Relaxed point defects in KNaNbTaO6 (P42mc)

Each is one defect in a periodic cell, named by the atoms that it adds and removes. Nearby atoms may have rearranged, and its site needn't be the most stable one. Unless it was free, the lattice is the bulk crystal's, which may come from another functional.

O in place of one Ta atom (K8Na8Nb8O49Ta7, charge -2, atomic moments summing to 0.9 μB), loosely relaxed in r2SCAN:
80
Lattice="-11.1939 0 0 0 -11.1939 0 -5.5969 -5.5969 8.0474" pbc="T T T"
Na -2.67 -11.008 0.067
K -11.126 -8.453 0.058
K -5.731 -8.352 0.079
Na -8.69 -6.191 0.236
Na -2.856 -5.648 0.169
Na -8.425 -10.753 0.375
O -7.092 -6.547 1.652
O -1.741 -1.211 1.687
O -7.266 -12.32 1.84
O -9.918 -10.027 1.935
O -4.222 -9.846 1.923
O -1.591 -6.842 1.878
O -9.582 -4.352 1.857
O -4.018 -4.25 1.918
O -1.429 -9.709 1.965
Ta -2.802 -8.386 2.039
O -4.317 -7.084 2.004
Nb -5.614 -5.583 2.029
O -12.43 -3.992 1.976
Ta -8.381 -2.829 2.022
O -10.02 -1.655 2.049
O -4.413 -1.552 2.013
Nb -11.204 -11.287 2.056
Nb -5.556 -11.299 2.057
O -10.013 -7.092 2.069
Nb -11.125 -5.679 2.083
O -6.762 -3.852 2.08
Ta -2.713 -2.843 2.055
O -7.165 -9.601 2.151
O -7.184 -8.648 3.107
Na -10.807 -8.618 3.642
O -8.346 -8.591 3.78
O -2.755 -13.898 3.935
O -5.684 -11.177 3.948
K -8.372 -5.713 3.931
O -11.34 -11.312 3.978
K -8.452 -11.244 3.987
K -2.816 -11.173 4.011
O -2.846 -8.377 3.965
O -5.644 -5.63 3.965
K -2.789 -5.588 4
O -11.211 -5.511 3.994
O -8.43 -2.807 3.967
Na -11.118 -14.051 4.125
Na -5.557 -2.865 4.082
Na -5.213 -8.207 4.211
O -9.905 -9.614 5.674
O -4.338 -4.099 5.812
O -9.901 -15.282 5.939
O -6.927 -12.712 5.927
O -4.161 -12.515 5.938
O -4.318 -9.674 5.896
O -6.943 -7.164 5.852
O -12.546 -7.05 5.925
O -12.648 -4.227 5.911
Ta -13.977 -14.003 6.049
O -9.734 -12.531 5.954
O -7.153 -9.917 6.019
O -12.681 -9.836 6.014
O -15.337 -6.945 5.962
O -9.702 -6.909 5.992
Nb -5.57 -5.603 6.044
O -7.141 -4.314 6.021
Ta -8.388 -14.01 6.053
O -12.558 -12.609 6.057
Nb -11.174 -11.189 6.055
Nb -5.586 -11.204 6.079
Ta -13.944 -8.406 6.083
Ta -8.392 -8.428 6.136
Nb -11.191 -5.593 6.068
O -14.07 -14.093 7.848
O -10.948 -11.052 7.927
O -5.63 -5.644 7.936
O -11.288 -16.712 8.005
O -8.445 -13.977 7.984
O -5.594 -11.201 7.977
O -8.469 -8.478 7.97
O -14.003 -8.359 7.992
K -11.201 -8.379 7.997
K -5.572 -8.418 8.008

O in place of one Ta atom (K8Na8Nb8O49Ta7, charge -4, atomic moments summing to 0.9 μB), loosely relaxed in r2SCAN:
80
Lattice="-11.1939 0 0 0 -11.1939 0 -5.5969 -5.5969 8.0474" pbc="T T T"
K -11.059 -8.435 0.037
K -5.664 -8.38 0.07
Na -2.808 -5.627 0.067
Na -2.79 -11.325 0.199
Na -8.077 -10.575 0.359
Na -8.378 -6.212 0.453
O -3.965 -4.329 1.632
O -9.704 -10.137 1.702
O -4.207 -1.493 1.677
O -3.995 -9.95 1.833
O -9.585 -4.343 1.8
O -7.162 -1.273 1.821
O -4.251 -7.084 1.936
O -9.973 -7.018 1.876
O -1.546 -6.872 1.882
O -1.539 -12.493 1.966
O -12.466 -9.624 2.032
Ta -2.838 -8.409 1.979
Nb -11.154 -5.662 2.024
O -6.817 -3.97 2.045
Ta -8.417 -2.799 1.992
Ta -2.788 -2.812 2.016
Nb -5.616 -11.227 2.065
Nb -11.148 -11.144 2.066
O -6.936 -6.803 2.088
Nb -5.621 -5.56 2.063
O -12.425 -3.981 2.139
O -9.962 -1.629 2.065
O -6.658 -9.737 2.167
O -8.269 -8.327 3.754
Na -5.862 -8.267 3.796
Na -11.598 -8.245 3.833
K -8.391 -11.161 3.916
O -2.831 -8.373 3.928
O -8.401 -2.796 3.947
O -3.117 -2.786 3.896
Na -11.18 -13.962 4.003
O -5.484 -11.508 3.957
K -2.78 -11.194 3.976
O -11.092 -11.073 3.999
O -11.124 -5.676 3.968
K -8.4 -5.633 3.954
K -2.791 -5.577 3.959
O -5.456 -5.429 3.98
Na -5.606 -14.034 4.162
O -9.482 -8.604 4.225
O -12.504 -12.675 5.699
O -6.967 -9.774 5.708
O -12.506 -7.084 5.844
O -6.906 -7.075 5.763
O -12.593 -4.213 5.789
O -6.979 -12.627 5.93
O -12.566 -9.764 5.887
O -4.201 -9.756 5.884
O -9.805 -4.17 5.907
O -7.011 -4.196 5.913
O -4.206 -15.374 6.04
Ta -13.97 -13.98 6.004
Ta -8.396 -13.986 6.021
O -9.786 -12.625 5.989
Nb -5.588 -11.182 6.041
Ta -14 -8.378 6.033
O -15.325 -6.959 5.995
Nb -11.197 -5.586 6.045
O -15.338 -12.527 6.098
Nb -11.208 -11.188 6.069
Ta -8.381 -8.411 6.079
Nb -5.598 -5.599 6.071
O -9.655 -6.915 6.182
O -9.653 -9.951 6.317
O -13.826 -13.965 7.801
O -5.79 -11.082 7.93
O -13.972 -8.401 7.947
O -8.154 -8.393 7.92
O -11.35 -5.518 7.934
O -8.369 -14.004 7.959
O -11.452 -11.246 7.959
K -16.745 -8.388 8.043
K -11.212 -8.406 7.998
O -5.828 -5.66 7.951

O in place of one Nb atom (K8Na8Nb7O49Ta8, charge -1, atomic moments summing to 1.7 μB), loosely relaxed in r2SCAN:
80
Lattice="-11.1939 0 0 0 -11.1939 0 -5.5969 -5.5969 8.0474" pbc="T T T"
K -11.155 -8.454 0.025
Na -8.512 -0.089 0.002
Na -8.501 -5.599 0.09
Na -2.686 -5.533 0.138
K -11.239 -2.715 0.102
Na -2.176 -10.936 0.296
O -9.414 -9.785 1.495
O -7.335 -12.326 1.847
O -7.204 -6.707 1.761
O -4.106 -4.397 1.827
O -6.902 -4.017 1.808
O -1.806 -1.308 1.773
O -4.047 -9.983 1.891
O -1.599 -6.795 1.886
O -12.499 -9.53 1.959
Ta -2.72 -8.435 2.038
Ta -8.254 -8.312 2.03
O -9.904 -7.03 1.967
O -9.726 -4.182 1.954
O -12.546 -4.072 2.025
Ta -8.282 -2.842 2.03
Ta -2.809 -2.772 2.012
O -4.528 -1.647 2.038
Nb -5.566 -11.21 2.069
Nb -11.203 -5.594 2.088
Nb -5.519 -5.641 2.107
O -6.74 -9.494 2.155
O -4.457 -7.196 2.189
O -10.751 -11.582 2.576
O -10.284 -12.859 2.665
O -11.127 -11.063 3.77
Na -11.143 -8.615 3.806
K -13.873 -11.205 3.941
O -8.529 -8.373 3.919
O -5.729 -5.347 3.935
K -8.369 -11.173 3.99
O -5.605 -11.234 3.978
O -13.936 -8.424 3.992
O -11.225 -5.58 3.985
K -8.423 -5.585 4.043
K -2.792 -5.601 4.013
O -8.184 -2.833 3.959
O -2.866 -2.787 3.983
Na -5.46 -8.521 4.125
Na -5.58 -14 4.15
Na -11.313 -3.01 4.233
O -9.938 -9.712 5.792
O -4.194 -7.005 5.787
O -9.896 -15.277 5.89
O -4.27 -15.293 5.931
O -12.529 -12.648 5.885
O -9.74 -12.55 5.852
O -7.091 -9.852 5.932
O -4.289 -9.709 5.912
O -7 -7.093 5.886
Ta -14.003 -14.034 5.994
O -6.94 -12.661 5.985
Ta -13.982 -8.416 6.032
Ta -8.407 -8.44 6.045
O -12.599 -7.016 5.98
O -9.769 -6.944 6.024
O -12.656 -4.214 5.96
Ta -8.369 -14.02 6.072
O -15.316 -12.513 6.05
Nb -11.152 -11.253 6.138
Nb -5.575 -11.207 6.1
O -12.68 -9.871 6.061
Nb -5.585 -5.665 6.09
Nb -11.168 -5.628 6.119
O -7.121 -15.473 6.156
O -8.478 -8.545 7.937
O -16.633 -5.702 7.877
O -11.284 -16.75 8.012
O -13.948 -13.987 7.991
K -11.172 -14.016 8.035
O -8.488 -13.883 7.991
O -11.058 -11.26 7.963
O -5.621 -11.119 8
K -11.19 -8.406 7.963
O -14.126 -8.274 7.989

O in place of one Nb atom (K8Na8Nb7O49Ta8, charge -3), loosely relaxed in r2SCAN:
80
Lattice="-11.1939 0 0 0 -11.1939 0 -5.5969 -5.5969 8.0474" pbc="T T T"
Na -8.486 -5.596 0.005
K -11.138 -8.475 0.084
K -11.238 -2.683 0.073
Na -2.159 -10.873 0.249
Na -2.783 -5.514 0.152
Na -8.701 -11.074 0.387
O -7.205 -6.68 1.61
O -1.86 -1.325 1.601
O -7.343 -12.322 1.855
O -4.064 -9.963 1.876
O -1.577 -6.82 1.872
O -9.683 -4.261 1.873
O -1.371 -4.1 1.919
O -6.917 -3.994 1.927
Nb -5.556 -11.184 2.049
O -9.566 -9.661 2.008
O -12.551 -9.596 2.025
O -6.792 -9.567 1.976
Ta -8.307 -8.365 2.042
Ta -2.723 -8.411 2.026
O -9.893 -7.014 2.04
O -4.176 -4.339 1.966
Ta -8.346 -2.788 2.039
Ta -2.82 -2.786 2.004
O -4.429 -7.176 2.068
Nb -5.592 -5.653 2.06
Nb -11.176 -5.579 2.066
O -4.544 -1.635 2.077
O -10.235 -1.886 2.408
O -10.481 -11.737 2.878
Na -11.056 -8.962 3.597
K -13.888 -11.202 3.901
O -5.773 -5.606 3.937
O -13.916 -13.928 3.952
O -11.37 -11.849 4.018
K -8.294 -11.146 4.031
O -5.619 -11.133 3.961
O -2.823 -8.386 3.985
O -8.154 -8.23 3.973
K -8.416 -5.561 4.025
K -2.814 -5.581 3.992
O -11.245 -5.476 3.959
O -8.188 -2.801 3.999
Na -5.517 -8.415 4.123
Na -11.385 -2.966 4.134
Na -5.599 -2.878 4.053
O -9.937 -9.685 5.569
O -4.229 -7.018 5.82
O -4.291 -4.059 5.786
O -9.878 -15.26 5.878
O -4.255 -9.716 5.946
O -9.8 -6.951 5.94
O -12.627 -4.166 5.95
Ta -13.987 -13.995 6.035
O -6.893 -12.667 5.975
O -15.319 -12.502 5.965
O -9.633 -12.488 6.021
O -12.648 -9.801 6.002
O -7.067 -9.83 5.997
Ta -13.99 -8.383 6.022
Ta -8.397 -8.402 6.03
O -12.626 -6.962 5.952
Ta -8.37 -13.99 6.051
O -12.584 -12.563 6.077
Nb -11.139 -11.196 6.067
Nb -5.572 -11.2 6.089
O -7.045 -7.016 6.143
Nb -11.181 -5.609 6.088
Nb -5.565 -5.605 6.102
O -7.084 -4.26 6.123
O -14.029 -14.028 7.945
O -10.967 -11.121 7.928
O -8.609 -8.644 7.904
O -16.514 -5.586 7.89
K -11.166 -13.978 8.002
O -8.424 -13.971 8.002
O -5.568 -11.176 7.989
K -11.245 -8.383 7.988
O -14.081 -8.287 7.988
O -11.213 -5.58 7.977

O in place of one Nb atom (K8Na8Nb7O49Ta8, charge -5), loosely relaxed in r2SCAN:
80
Lattice="-11.1939 0 0 0 -11.1939 0 -5.5969 -5.5969 8.0474" pbc="T T T"
K -11.218 -2.708 0.065
Na -8.311 -5.605 0.171
Na -2.147 -11.065 0.378
Na -9.008 -11.429 0.526
O -4.009 -4.416 1.732
O -6.878 -4.106 1.746
O -4.045 -9.98 1.834
O -9.554 -9.784 1.85
O -7.135 -6.812 1.841
O -9.618 -4.379 1.844
O -7.139 -12.436 1.852
O -1.343 -9.548 1.864
O -9.895 -7.089 1.932
O -1.571 -6.822 1.875
Nb -5.585 -11.216 2.024
O -6.786 -9.608 2.036
Ta -8.361 -8.434 1.993
Ta -2.747 -8.441 2.044
Nb -11.185 -5.595 2.047
Nb -5.577 -5.596 1.977
O -12.452 -4.065 2.04
Ta -8.415 -2.783 2.046
Ta -2.796 -2.786 1.995
O -4.417 -1.616 2.013
O -1.661 -1.376 1.951
O -4.406 -7.193 2.141
O -9.856 -1.693 2.152
Na -11.02 -8.544 3.414
Na -11.414 -13.54 3.637
K -2.867 -11.26 3.932
K -8.38 -11.198 3.942
O -5.596 -11.208 3.946
O -11.181 -5.656 3.945
O -5.64 -5.349 3.888
O -10.889 -11.359 3.982
O -13.948 -8.486 3.992
O -8.438 -8.373 3.954
K -8.368 -5.609 3.988
K -2.807 -5.614 3.964
O -8.154 -2.898 3.968
O -2.904 -2.863 3.956
Na -5.47 -8.374 4.081
Na -5.619 -2.88 4.089
O -11.816 -10.31 4.305
O -12.504 -12.714 5.78
O -6.899 -7.137 5.8
O -4.146 -6.968 5.791
O -4.283 -15.267 5.923
O -6.877 -12.716 5.927
O -9.676 -12.566 5.938
O -4.327 -9.68 5.898
O -12.496 -7.136 5.889
O -9.883 -4.126 5.868
Ta -13.97 -14.037 6.012
Ta -8.402 -13.991 6.044
O -15.287 -12.502 6.008
Nb -11.241 -11.183 5.997
O -7.089 -9.89 5.958
O -9.824 -9.737 6.007
Ta -8.39 -8.421 6.011
O -9.707 -6.933 5.997
Nb -5.59 -5.631 6.026
O -12.681 -4.294 5.954
Nb -5.573 -11.203 6.075
Ta -13.964 -8.407 6.081
Nb -11.166 -5.617 6.061
O -7.13 -4.32 6.11
O -12.861 -9.944 6.475
O -5.534 -5.687 7.834
O -13.908 -13.916 7.932
O -11.057 -11.34 7.944
O -8.362 -8.378 7.947
K -16.745 -14.1 8.045
K -11.165 -13.997 8.006
O -8.456 -13.9 7.966
Na -8.536 -11.278 8.038
O -5.634 -11.167 7.974
K -11.168 -8.403 7.988
O -14.13 -8.157 7.977
O -11.218 -5.595 7.959

O in place of one Nb atom (K8Na8Nb7O49Ta8, charge -2, atomic moments summing to 0.9 μB), loosely relaxed in r2SCAN:
80
Lattice="-11.1939 0 0 0 -11.1939 0 -5.5969 -5.5969 8.0474" pbc="T T T"
K -11.117 -8.481 0.06
Na -8.469 -5.653 0.102
Na -2.69 -5.515 0.136
K -11.247 -2.705 0.102
Na -8.625 -11.153 0.211
Na -2.195 -10.948 0.256
O -1.857 -1.32 1.726
O -7.35 -12.319 1.842
O -7.19 -6.675 1.778
O -4.11 -4.413 1.816
O -6.883 -3.991 1.814
O -4.044 -9.993 1.878
O -9.488 -9.747 1.865
O -12.525 -9.561 1.947
O -1.592 -6.806 1.889
O -9.706 -4.198 1.933
Ta -8.31 -8.387 2.025
Ta -2.721 -8.434 2.042
O -9.899 -7.022 1.997
O -12.544 -4.079 1.995
Ta -8.278 -2.838 2.028
Ta -2.838 -2.796 2.011
Nb -5.568 -11.206 2.057
O -6.749 -9.533 2.056
Nb -5.549 -5.67 2.112
Nb -11.196 -5.589 2.084
O -4.562 -1.668 2.056
O -4.454 -7.212 2.181
O -10.858 -11.666 2.564
O -10.293 -12.908 2.65
Na -11.005 -8.797 3.595
O -11.164 -11.153 3.77
K -13.884 -11.211 3.924
K -8.395 -11.169 3.976
O -5.625 -11.187 3.967
O -13.949 -8.431 3.99
O -8.344 -8.296 3.967
K -8.408 -5.587 4.039
K -2.798 -5.591 4.012
O -11.227 -5.531 3.978
O -5.72 -5.359 3.952
O -8.181 -2.835 3.961
O -2.861 -2.802 3.963
Na -5.532 -8.502 4.12
Na -5.536 -14.011 4.157
Na -11.352 -3.019 4.218
O -9.963 -9.681 5.725
O -12.483 -12.652 5.809
O -4.19 -6.992 5.784
O -9.895 -15.257 5.886
O -4.263 -15.263 5.937
O -9.694 -12.512 5.887
O -4.309 -9.684 5.909
Ta -13.979 -14.004 6.032
O -6.906 -12.681 5.973
O -15.297 -12.483 5.992
O -7.104 -9.87 5.961
Ta -13.987 -8.41 6.034
Ta -8.399 -8.422 6.023
O -6.98 -7.071 5.994
O -12.584 -7.026 5.956
O -9.754 -6.921 6.008
O -12.653 -4.21 5.97
Ta -8.368 -14.018 6.072
Nb -11.146 -11.237 6.119
Nb -5.577 -11.202 6.092
O -12.711 -9.886 6.082
Nb -11.177 -5.631 6.107
Nb -5.562 -5.643 6.11
O -7.114 -15.474 6.171
O -13.918 -13.878 7.945
O -11.073 -11.25 7.945
O -8.514 -8.569 7.921
K -11.191 -8.407 7.949
O -16.579 -5.668 7.9
K -11.17 -14.004 8.027
O -8.48 -13.881 7.991
O -5.599 -11.141 7.997
O -14.129 -8.261 7.987
O -11.255 -5.573 7.999

O in place of one Nb atom (K8Na8Nb7O49Ta8, charge -4, atomic moments summing to 0.9 μB), loosely relaxed in r2SCAN:
80
Lattice="-11.1939 0 0 0 -11.1939 0 -5.5969 -5.5969 8.0474" pbc="T T T"
K -11.154 -8.521 0.049
Na -2.777 -5.626 0.06
K -11.21 -2.732 0.086
Na -8.236 -5.605 0.185
Na -8.991 -11.496 0.446
Na -2.188 -11.168 0.422
O -9.484 -9.842 1.736
O -4.036 -4.432 1.657
O -6.904 -4.162 1.686
O -4.065 -9.966 1.812
O -9.62 -4.387 1.83
O -7.124 -12.461 1.86
O -1.396 -9.606 1.86
O -1.54 -6.858 1.907
O -7.102 -6.848 1.935
Nb -5.594 -11.177 2.032
Ta -8.417 -8.425 2.018
Ta -2.737 -8.425 2.026
O -9.914 -7.109 1.974
Nb -11.172 -5.555 2.027
O -12.5 -4.113 2.009
Ta -2.838 -2.781 2.018
O -4.399 -1.59 1.988
O -1.619 -1.445 2.031
O -6.794 -9.612 2.07
Nb -5.581 -5.597 2.056
Ta -8.368 -2.787 2.053
O -4.407 -7.174 2.159
O -9.841 -1.736 2.168
O -11.079 -11.303 3.642
Na -11.352 -13.67 3.705
Na -11.218 -8.072 3.766
K -8.434 -11.197 3.91
O -5.583 -11.215 3.95
K -2.774 -11.199 3.926
O -11.183 -5.615 3.941
O -5.628 -5.255 3.919
O -13.944 -8.48 3.98
O -8.513 -8.428 3.969
K -8.38 -5.616 4
K -2.799 -5.612 3.972
O -8.119 -2.931 3.968
O -2.992 -2.912 3.959
Na -5.51 -8.424 4.06
Na -5.564 -13.985 4.16
O -11.486 -10.188 4.233
O -12.51 -12.696 5.66
O -9.739 -12.597 5.796
O -12.495 -7.138 5.846
O -6.911 -7.125 5.753
O -4.142 -6.961 5.806
O -6.916 -12.686 5.919
O -7.077 -9.871 5.949
O -4.327 -9.678 5.898
O -9.867 -4.138 5.892
O -4.262 -15.286 6.018
Ta -13.975 -14.025 6.027
Ta -8.375 -14.02 6.046
O -15.311 -12.51 5.969
Ta -8.382 -8.416 6.018
O -9.754 -6.974 5.96
O -12.672 -4.266 5.958
Nb -11.185 -11.26 6.058
Nb -5.573 -11.204 6.063
O -9.788 -9.818 6.076
Ta -13.962 -8.427 6.065
Nb -5.575 -5.65 6.056
Nb -11.176 -5.608 6.068
O -7.127 -4.3 6.153
O -12.827 -9.963 6.333
O -13.882 -13.804 7.926
O -11.159 -11.41 7.906
O -8.353 -8.316 7.943
O -5.588 -5.736 7.853
K -11.177 -14.033 8.041
O -8.488 -13.805 7.952
O -5.651 -11.187 7.97
K -11.176 -8.401 7.985
O -14.095 -8.197 7.957
O -11.246 -5.602 7.955

K in place of one O atom (K9Na8Nb8O47Ta8, charge +3), loosely relaxed in r2SCAN:
80
Lattice="-11.1939 0 0 0 -11.1939 0 -5.5969 -5.5969 8.0474" pbc="T T T"
O -5.547 -5.413 0.018
K -0.023 -2.798 0.002
K -5.622 -2.747 0.018
Na -8.266 -11.197 0.06
Na -2.665 -5.634 0.148
Na -8.496 -5.596 0.201
Nb -11.216 -11.118 1.692
O -9.774 -6.939 1.829
O -7.057 -6.909 1.819
O -4.174 -6.939 1.844
O -1.472 -6.926 1.844
O -7.113 -1.292 1.823
O -4.232 -1.349 1.827
O -1.512 -12.409 1.876
O -9.89 -12.489 1.99
O -4.204 -9.751 1.989
O -6.997 -9.716 2.029
Nb -11.208 -5.652 2.02
O -12.605 -4.097 2.043
O -9.805 -4.141 1.969
O -6.994 -4.139 2.042
Ta -8.351 -2.795 2.023
Ta -2.845 -2.808 2.026
Nb -5.601 -11.202 2.079
O -9.847 -9.733 2.109
Ta -8.382 -8.403 2.055
Ta -2.795 -8.414 2.093
Nb -5.576 -5.642 2.068
O -4.258 -4.139 2.077
O -12.531 -9.702 2.258
O -2.916 -13.843 3.949
K -11.572 -13.338 3.945
O -11.195 -5.766 3.949
O -8.392 -13.899 3.96
O -5.642 -11.308 3.972
K -8.387 -11.182 4.007
K -2.882 -11.154 4.011
O -8.388 -8.265 3.963
O -2.914 -8.239 3.987
O -5.617 -5.835 3.98
K -8.289 -5.682 4.012
K -13.949 -5.553 4.006
Na -5.589 -8.515 4.141
Na -10.125 -3.952 4.062
Na -5.539 -13.916 4.159
Na -11.131 -8.286 4.168
O -12.494 -15.211 5.817
O -6.892 -15.221 5.826
O -9.833 -9.78 5.784
O -12.521 -9.675 5.779
O -9.923 -12.577 5.923
O -4.209 -9.76 5.899
O -6.955 -9.658 5.87
Nb -5.566 -5.616 5.912
O -4.169 -4.2 5.881
O -4.289 -12.622 6.029
O -12.713 -12.398 6.04
O -9.89 -7.035 6.04
Ta -13.987 -13.998 6.071
Ta -8.331 -13.996 6.129
O -7.152 -12.433 6.113
Nb -5.592 -11.189 6.095
Ta -13.99 -8.422 6.063
Ta -8.382 -8.403 6.066
O -4.27 -7 6.109
O -12.738 -6.876 6.075
O -7.122 -6.862 6.124
Nb -11.227 -5.633 6.137
O -9.694 -4.247 6.072
Nb -11.175 -11.137 6.268
O -5.626 -16.578 7.932
O -11.278 -16.686 8.003
O -14.013 -14.122 7.975
O -8.345 -14.084 8.026
K -11.187 -14 8.041
K -5.588 -13.918 8.02
O -5.628 -11.073 7.993
O -13.991 -8.503 7.986
O -8.458 -8.527 7.988
Na -8.591 -5.63 8.04

Na in place of one O atom (K8Na9Nb8O47Ta8, charge +3), loosely relaxed in r2SCAN:
80
Lattice="-11.1939 0 0 0 -11.1939 0 -5.5969 -5.5969 8.0474" pbc="T T T"
K -11.164 -8.353 0.009
K -5.58 -8.401 0.001
K -0.025 -2.806 0.001
Na -3.023 -0.082 0.03
Na -8.508 -5.59 0.229
Na -2.659 -5.615 0.183
Nb -11.168 -11.185 1.743
O -7.194 -12.419 1.832
O -4.304 -1.412 1.842
O -1.552 -12.403 1.898
O -4.136 -9.813 1.95
O -9.81 -6.97 1.879
O -7.085 -6.869 1.857
O -1.494 -6.886 1.895
O -4.186 -4.22 1.92
O -6.987 -4.116 1.859
O -9.764 -9.807 2.047
O -6.942 -9.659 2.023
O -9.764 -4.161 2.003
Ta -2.868 -2.811 1.991
Nb -5.61 -11.192 2.073
O -12.478 -9.711 2.147
Ta -8.379 -8.396 2.055
Ta -2.764 -8.421 2.093
O -4.262 -7.03 2.064
Nb -11.192 -5.609 2.058
Nb -5.582 -5.648 2.066
O -12.553 -4.036 2.072
Ta -8.327 -2.804 2.057
O -10.066 -12.615 2.405
O -2.95 -13.877 3.921
Na -11.979 -13.266 3.871
O -5.626 -11.263 3.965
K -8.36 -11.198 4.01
K -2.895 -11.132 4.005
O -8.392 -8.275 3.962
O -2.782 -8.335 3.989
O -11.162 -5.66 3.97
K -13.96 -5.559 4.001
K -8.372 -5.617 4.023
O -5.682 -5.484 3.978
O -8.212 -2.822 3.981
Na -10.365 -3.504 4.108
Na -5.566 -13.928 4.208
Na -5.552 -8.545 4.153
Na -11.186 -8.241 4.184
O -9.943 -12.669 5.738
O -12.454 -15.174 5.776
O -9.826 -9.81 5.768
O -12.664 -12.427 5.854
O -4.194 -9.772 5.932
O -12.532 -9.703 5.922
O -6.961 -9.673 5.89
O -4.304 -7.052 5.869
Nb -5.584 -5.629 5.927
O -4.269 -12.619 6.022
Ta -8.395 -8.413 6.036
O -9.891 -7.045 6.011
O -12.724 -6.865 6.038
O -9.672 -4.253 6.037
O -15.315 -4.218 5.954
O -6.893 -15.265 6.079
Ta -13.989 -14.001 6.056
Ta -8.326 -13.988 6.137
O -7.117 -12.456 6.074
Nb -5.579 -11.186 6.112
Ta -13.981 -8.401 6.078
O -7.097 -6.876 6.077
Nb -11.199 -5.6 6.11
Nb -11.154 -11.204 6.209
Na -13.848 -16.766 8.046
O -11.271 -16.688 7.987
O -13.957 -14.034 7.964
O -8.422 -13.926 8.036
O -11.045 -11.198 8.018
O -5.622 -11.088 8.01
O -8.439 -8.476 7.962
K -11.228 -8.37 8.024
O -14.091 -8.333 7.997
O -16.53 -5.635 7.974

Na in place of one Ta atom (K8Na9Nb8O48Ta7, charge -4), loosely relaxed in r2SCAN:
80
Lattice="-11.1939 0 0 0 -11.1939 0 -5.5969 -5.5969 8.0474" pbc="T T T"
K -11.095 -8.411 0.035
K -5.667 -8.383 0.025
K -5.59 -2.788 0.01
K -0.002 -2.815 0.001
Na -8.204 -10.965 0.068
Na -2.753 -5.534 0.068
Na -2.757 -0.125 0.148
Na -8.428 -5.859 0.21
O -9.648 -10.223 1.643
O -4.005 -4.368 1.744
O -3.953 -9.99 1.842
O -1.653 -6.795 1.826
O -7.222 -12.414 1.86
O -7.113 -6.672 1.944
O -9.573 -4.393 1.874
O -1.572 -12.46 1.995
Nb -5.616 -11.148 2.044
O -12.431 -9.596 2.022
Na -8.44 -8.418 1.971
Ta -2.781 -8.394 2.035
Nb -11.164 -5.635 2.049
O -12.465 -4.033 1.99
Ta -8.384 -2.797 2.045
Ta -2.81 -2.807 1.98
Nb -11.144 -11.187 2.065
O -6.673 -9.656 2.095
O -4.365 -7.191 2.054
Nb -5.623 -5.62 2.077
O -6.804 -3.942 2.068
O -10.025 -1.68 2.129
O -4.36 -1.59 2.056
O -10.183 -7.167 2.178
Na -5.863 -8.369 3.894
O -2.895 -2.881 3.947
Na -5.476 -13.986 4.031
O -5.609 -11.229 4.003
K -2.783 -11.202 3.983
K -8.376 -11.124 3.96
O -11.122 -10.989 3.993
Na -10.958 -8.465 3.996
O -2.799 -8.386 3.973
K -8.402 -5.69 3.987
K -2.8 -5.593 3.987
O -11.233 -5.47 4.011
O -5.542 -5.515 4.006
Na -11.232 -2.86 3.975
O -8.395 -2.796 3.987
O -8.517 -8.474 4.17
O -12.416 -12.756 5.726
O -6.822 -7.167 5.849
O -9.95 -15.215 5.933
O -6.875 -12.732 5.95
O -15.271 -12.457 5.933
O -4.362 -9.605 5.879
O -12.457 -7.154 5.894
O -4.346 -15.253 5.997
Ta -13.958 -13.997 6.008
O -9.655 -12.457 6.014
O -12.767 -9.927 6.046
Ta -8.369 -8.417 5.999
O -7.158 -4.32 6.006
Ta -8.376 -14.011 6.058
Nb -11.172 -11.208 6.076
Nb -5.563 -11.209 6.054
O -9.935 -9.668 6.12
Ta -13.979 -8.415 6.059
O -15.232 -6.842 6.081
O -9.661 -6.837 6.079
Nb -11.172 -5.607 6.052
Nb -5.577 -5.615 6.091
O -12.759 -4.351 6.065
O -7.148 -9.953 6.153
O -13.958 -13.805 7.828
O -8.41 -13.978 7.986
O -11.286 -11.25 7.974
O -16.691 -11.22 7.99
O -14.008 -8.388 7.995
O -8.363 -8.242 8.036
O -5.818 -5.666 7.979
O -11.235 -5.601 7.992
